Relaxed structures from a DFT study of the gas-phase reaction MoOF4 + Si(NH2)4 → Mo(OSi(NH2)3)(NH2)F4; second reactant: a molecular model of an amino group, surface modeled: silicon nitride

They can include metastable forms and fragments. Learned potentials proposed many of the starting structures.

A free molecule (4 F, 8 H, 1 Mo, 4 N, 1 O and 1 Si atoms, singlet), relaxed in ωB97X-D3(BJ):
19
pbc="F F F"
Mo 0.596 0.759 1.856
F 1.799 -0.429 2.613
F 1.431 2.224 2.635
F -0.858 1.867 1.409
F -0.376 0.485 3.43
N 1.708 1.322 0.411
H 2.326 2.12 0.481
H 1.691 0.876 -0.505
N -1.776 0.472 -1.08
H -1.787 1.3 -0.502
H -2.62 0.333 -1.611
Si -0.647 -0.753 -0.832
N 0.758 -0.603 -1.813
H 1.468 -1.322 -1.802
H 0.636 -0.232 -2.745
N -1.349 -2.289 -0.969
H -2.134 -2.564 -0.398
H -0.826 -3.082 -1.303
O -0.039 -0.485 0.724

The reactants' complex (4 F, 8 H, 1 Mo, 4 N, 1 O and 1 Si atoms, singlet), relaxed in ωB97X-D3(BJ):
19
pbc="F F F"
Mo -1.54 1.775 0.172
F -1.137 2.675 1.737
F -1.454 0.822 -1.426
F 0.123 2.528 -0.493
F -2.595 3.116 -0.483
O -2.622 0.717 0.851
N -0.692 -1.859 -0.481
H -1.511 -1.432 -0.888
H -0.565 -2.803 -0.812
Si 0.68 -0.914 -0.127
N 1.757 -1.974 0.65
H 1.46 -2.768 1.191
H 2.734 -1.758 0.758
N 1.584 0.02 -1.216
H 2.124 -0.412 -1.949
H 1.262 0.946 -1.465
N 0.006 0.378 0.952
H 0.762 0.997 1.239
H -0.377 -0.052 1.791
